Relaxed structures: Pnma CaZrO3(100) on I-42d MgSiAs2(110)

2 cells of CaZrO3(100) on 2 of MgSiAs2(110), with [010] along [1-10]; the film is strained by +4.3% and −4.3% in the plane and +0.5% along its normal. The learned potential PET-MAD placed the film on the substrate, for up to three pairs of terminations. DFT then relaxed up to 6 Å on each side of the interface, with the rest of the substrate held and the rest of the film rigid, and the same atoms of each slab alone.

The interface (44 As, 28 Ca, 22 Mg, 84 O, 22 Si and 28 Zr atoms), relaxed in r2SCAN+rVV10:
228
Lattice="5.1411 6.5733 0 -8.4044 6.5733 0 0 0 56" pbc="T T F"
As -6.013 7.2 7.021
As 0.76 7.2 7.021
As -1.526 4.167 7.454
As -3.158 10.74 7.454
Mg -5.563 9.635 7.806
Mg 1.209 9.635 7.806
Si -7.908 6.445 7.9
Si -1.135 6.445 7.9
As -0.99 0.911 9.349
As -2.622 7.484 9.349
Mg -5.082 6.581 9.438
Mg 1.69 6.581 9.438
Si -0.794 3.27 9.513
Si -2.426 9.843 9.513
As 1.436 4.006 9.746
As -0.195 10.579 9.746
As -1.932 3.976 11.474
As -3.564 10.549 11.474
Mg -1.65 6.568 11.63
Mg 5.123 6.568 11.63
Si -4.179 3.285 11.651
Si -5.811 9.859 11.651
As -5.971 7.508 11.761
As 0.802 7.508 11.761
As -5.16 4.227 13.565
As 1.613 4.227 13.565
Mg -0.816 3.287 13.715
Si -5.018 6.573 13.715
Si 1.755 6.573 13.715
Mg -2.448 9.86 13.715
As -2.775 7.276 13.866
As 3.998 7.276 13.866
As -6.161 7.276 15.651
As 0.611 7.276 15.651
Si 0 0 15.801
Mg -4.202 3.287 15.801
Mg 2.571 3.287 15.801
Si -1.632 6.573 15.801
As -1.774 4.227 15.952
As -3.405 10.8 15.952
As -0.958 0.94 17.737
As -2.59 7.514 17.737
Si -0.816 3.287 17.888
Mg -5.018 6.573 17.888
Mg 1.755 6.573 17.888
Si -2.448 9.86 17.888
As 1.427 3.99 18.038
As -0.204 10.563 18.038
As -1.959 3.99 19.823
As -3.591 10.563 19.823
Mg 0 0 19.974
Si -4.202 3.287 19.974
Si 2.571 3.287 19.974
Mg -1.632 6.573 19.974
As -5.976 7.514 20.124
As 0.797 7.513 20.124
As -5.16 4.227 21.91
As 1.613 4.227 21.91
Mg -0.816 3.287 22.06
Si -5.018 6.573 22.06
Si 1.755 6.573 22.06
Mg -2.448 9.86 22.06
As -2.775 7.276 22.21
As 3.998 7.276 22.21
As -6.157 7.271 24.002
As 0.62 7.266 24.004
Si -1.62 6.556 24.124
Si -3.258 13.133 24.131
Mg 2.534 3.296 24.162
Mg 0.904 9.86 24.154
As -1.803 4.211 24.306
As -3.428 10.786 24.304
As -0.943 0.921 26.062
As -2.562 7.481 26.055
Si -0.84 3.273 26.246
Mg -5.004 6.583 26.248
Si -2.465 9.833 26.24
Mg 1.753 6.615 26.284
As 1.369 4.039 26.377
As -0.243 10.576 26.383
Mg -8.213 6.568 28.187
Mg -1.404 6.598 28.181
Si -5.876 9.791 28.231
As -3.591 10.417 28.229
As -1.943 3.842 28.256
Si 0.891 9.754 28.261
As -5.685 7.48 28.56
As 1.097 7.463 28.646
O -4.865 3.867 29.64
O 1.972 3.916 29.638
O -2.174 7.185 29.839
O -0.566 0.514 29.882
Zr -3.567 8.225 30.744
Zr -1.956 1.578 30.808
Ca 1.268 1.722 30.897
Ca -2.677 5.008 30.871
Zr -6.031 4.914 30.988
Zr 0.777 4.955 30.991
O -2.341 9.99 31.025
Ca -4.234 11.575 31.016
Ca -0.399 8.267 31.108
O -0.459 3.219 31.151
O -4.486 6.302 31.283
O 2.194 6.386 31.352
O -3.246 2.91 31.774
O -0.778 5.941 31.792
O -5.132 9.115 31.819
O -7.295 6.216 31.857
O -2.605 7.865 32.638
O -1.195 1.074 32.72
O 1.383 4.434 32.812
O -0.403 10.728 32.754
O -4.038 11.284 33.414
Ca -0.578 3.249 33.5
Ca -4.742 6.576 33.513
O 0.27 7.906 33.483
Zr -3.954 3.211 33.7
Zr -8.173 6.574 33.718
Zr -1.368 6.587 33.712
Zr -5.577 9.844 33.696
O -2.971 5.153 33.77
O 1.232 1.868 33.891
Ca 2.132 6.479 33.874
Ca -2.196 9.795 33.954
O -4.548 8.479 34.839
O -2.375 2.66 34.875
O -0.443 5.165 34.889
O -6.567 5.935 34.863
O 2.318 4.278 35.449
O 4.29 6.801 35.448
O -1.885 7.565 35.449
O 0.088 10.087 35.448
Ca -2.59 4.854 36.251
Ca -6.792 8.141 36.251
O 1.573 6.895 36.362
O -2.629 10.182 36.362
Zr -1.855 1.628 36.592
Zr -6.057 4.914 36.592
Zr 0.717 4.915 36.593
Zr -3.486 8.201 36.593
O -0.141 2.934 36.821
O -4.343 6.221 36.821
Ca -0.181 8.262 36.934
Ca -4.383 11.549 36.934
O -2.859 3.029 37.737
O -0.885 5.553 37.736
O -7.062 6.316 37.737
O -5.087 8.84 37.736
O 1.814 4.671 38.344
O 3.787 7.196 38.346
O -2.388 7.958 38.344
O -0.416 10.482 38.346
Ca -0.651 3.333 39.148
Ca -4.853 6.619 39.148
O 0.329 7.866 39.261
O -3.873 11.152 39.261
Zr -3.955 3.273 39.489
Zr -8.158 6.559 39.489
Zr -1.385 6.558 39.491
Zr -5.587 9.845 39.491
O 1.103 1.966 39.719
O -3.099 5.253 39.719
Ca 2.082 6.497 39.83
Ca -2.12 9.783 39.83
O -2.355 2.634 40.633
O -0.38 5.156 40.633
O -6.557 5.921 40.633
O -4.582 8.443 40.633
O 2.318 4.278 41.244
O 4.29 6.801 41.243
O -1.885 7.565 41.244
O 0.088 10.087 41.243
Ca -2.59 4.854 42.046
Ca -6.792 8.141 42.046
O 1.573 6.895 42.157
O -2.629 10.182 42.157
Zr -1.855 1.628 42.387
Zr -6.057 4.914 42.387
Zr 0.717 4.915 42.388
Zr -3.486 8.201 42.388
O -0.141 2.934 42.616
O -4.343 6.221 42.616
Ca -0.181 8.262 42.729
Ca -4.383 11.549 42.729
O -2.859 3.029 43.532
O -0.885 5.553 43.532
O -7.062 6.316 43.532
O -5.087 8.84 43.532
O 1.842 4.679 44.115
O 3.786 7.165 44.115
O -2.361 7.965 44.115
O -0.417 10.452 44.115
Ca -0.664 3.346 44.902
Ca -4.866 6.632 44.902
O 0.335 7.86 45.121
O -3.867 11.147 45.121
Zr -3.982 3.3 45.297
Zr -8.184 6.587 45.297
Zr -1.416 6.578 45.298
Zr -5.618 9.865 45.298
O 1.106 1.961 45.555
O -3.096 5.248 45.555
Ca 2.119 6.465 45.654
Ca -2.084 9.752 45.654
O -2.328 2.572 46.361
O -0.312 5.147 46.36
O -6.53 5.858 46.361
O -4.515 8.433 46.36
O 2.282 4.301 46.994
O 4.259 6.829 46.993
O -1.92 7.587 46.994
O 0.057 10.116 46.993
Ca -2.677 4.919 48.001
Ca -6.88 8.206 48.001
Zr -1.914 1.79 48.125
Zr 0.545 4.933 48.125
Zr -6.116 5.077 48.125
O 1.778 6.732 48.134
Zr -3.657 8.22 48.125
O -2.425 10.018 48.134
Ca -0.041 8.155 48.327
Ca -4.243 11.442 48.327
O -0.222 2.998 48.441
O -4.424 6.285 48.441
O -3.259 2.87 48.999
O -0.829 5.979 48.998
O -7.461 6.156 48.999
O -5.032 9.265 48.998

The strained slab of Pnma CaZrO3(100) alone (28 Ca, 84 O and 28 Zr atoms), relaxed in r2SCAN+rVV10:
140
Lattice="5.1411 6.5733 0 -8.4044 6.5733 0 0 0 33.6" pbc="T T F"
O -0.52 0.518 7.258
O -2.09 7.168 7.259
O 2.372 3.848 7.395
O 0.515 10.134 7.393
O 1.626 6.826 7.856
O -2.554 10.138 7.856
Ca -2.711 5.003 7.981
Ca -6.973 8.215 7.982
Zr -1.882 1.514 8.194
O -0.332 3.15 8.166
Zr -5.951 4.718 8.198
Zr 0.928 4.855 8.2
O -4.599 6.351 8.167
Zr -3.387 8.25 8.195
Ca -0.222 8.056 8.301
Ca -4.192 11.638 8.3
O -0.824 5.659 9.262
O -7.155 6.224 9.261
O -2.721 3.072 9.384
O -5.102 8.687 9.384
O 3.699 7.185 9.906
O -2.406 8.04 9.908
O 1.648 4.615 10.021
O -0.405 10.648 10.018
Ca -0.658 3.42 10.666
Ca -4.939 6.603 10.667
O 0.341 7.908 10.76
O -3.916 11.124 10.759
Zr -3.921 3.222 11.021
Zr -8.168 6.563 11.014
Zr -1.395 6.561 11.014
Zr -5.535 9.818 11.02
O 1.049 1.932 11.186
O -3.086 5.303 11.186
Ca 2.048 6.44 11.419
Ca -2.079 9.824 11.418
O -2.338 2.713 12.218
O -0.384 5.201 12.178
O -6.604 5.907 12.176
O -4.661 8.403 12.219
O 2.307 4.282 12.785
O 4.279 6.804 12.785
O -1.895 7.568 12.785
O 0.077 10.091 12.785
Ca -2.6 4.857 13.588
Ca -6.803 8.144 13.588
O 1.562 6.898 13.699
O -2.64 10.185 13.699
Zr -1.866 1.631 13.929
Zr -6.068 4.918 13.929
Zr 0.706 4.918 13.929
Zr -3.496 8.204 13.929
O -0.152 2.938 14.158
O -4.354 6.224 14.158
Ca -0.191 8.265 14.271
Ca -4.394 11.552 14.271
O -2.87 3.033 15.074
O -0.895 5.556 15.073
O -7.072 6.319 15.074
O -5.098 8.843 15.073
O 1.803 4.675 15.681
O 3.776 7.199 15.682
O -2.399 7.961 15.681
O -0.427 10.486 15.682
Ca -0.662 3.336 16.485
Ca -4.864 6.623 16.485
O 0.318 7.869 16.598
O -3.884 11.155 16.598
Zr -3.966 3.276 16.826
Zr -8.168 6.563 16.826
Zr -1.396 6.561 16.827
Zr -5.598 9.848 16.827
O 1.092 1.969 17.056
O -3.11 5.256 17.056
Ca 2.072 6.5 17.166
Ca -2.131 9.786 17.166
O -2.366 2.637 17.97
O -0.39 5.16 17.97
O -6.568 5.924 17.97
O -4.593 8.446 17.97
O 2.307 4.282 18.581
O 4.279 6.804 18.58
O -1.895 7.568 18.581
O 0.077 10.091 18.58
Ca -2.6 4.857 19.383
Ca -6.803 8.144 19.383
O 1.562 6.898 19.494
O -2.64 10.185 19.494
Zr -1.866 1.631 19.724
Zr -6.068 4.918 19.724
Zr 0.706 4.918 19.725
Zr -3.496 8.204 19.725
O -0.152 2.938 19.953
O -4.354 6.224 19.953
Ca -0.191 8.265 20.066
Ca -4.394 11.552 20.066
O -2.87 3.033 20.869
O -0.895 5.556 20.868
O -7.072 6.319 20.869
O -5.098 8.843 20.868
O 1.831 4.682 21.452
O 3.775 7.168 21.452
O -2.371 7.968 21.452
O -0.427 10.455 21.452
Ca -0.675 3.349 22.239
Ca -4.877 6.636 22.239
O 0.325 7.863 22.458
O -3.878 11.15 22.458
Zr -3.992 3.304 22.634
Zr -8.194 6.59 22.634
Zr -1.427 6.582 22.635
Zr -5.629 9.868 22.635
O 1.096 1.964 22.892
O -3.107 5.251 22.892
Ca 2.108 6.468 22.991
Ca -2.094 9.755 22.991
O -2.339 2.575 23.697
O -0.323 5.15 23.697
O -6.541 5.862 23.697
O -4.525 8.437 23.697
O 2.271 4.304 24.331
O 4.248 6.832 24.33
O -1.931 7.591 24.331
O 0.046 10.119 24.33
Ca -2.688 4.923 25.338
Ca -6.89 8.209 25.338
Zr -1.925 1.793 25.462
Zr 0.535 4.936 25.462
Zr -6.127 5.08 25.462
O 1.767 6.735 25.47
Zr -3.668 8.223 25.462
O -2.435 10.021 25.47
Ca -0.052 8.158 25.664
Ca -4.254 11.445 25.664
O -0.232 3.002 25.777
O -4.434 6.288 25.777
O -3.269 2.873 26.336
O -0.84 5.982 26.335
O -7.472 6.159 26.336
O -5.042 9.269 26.335
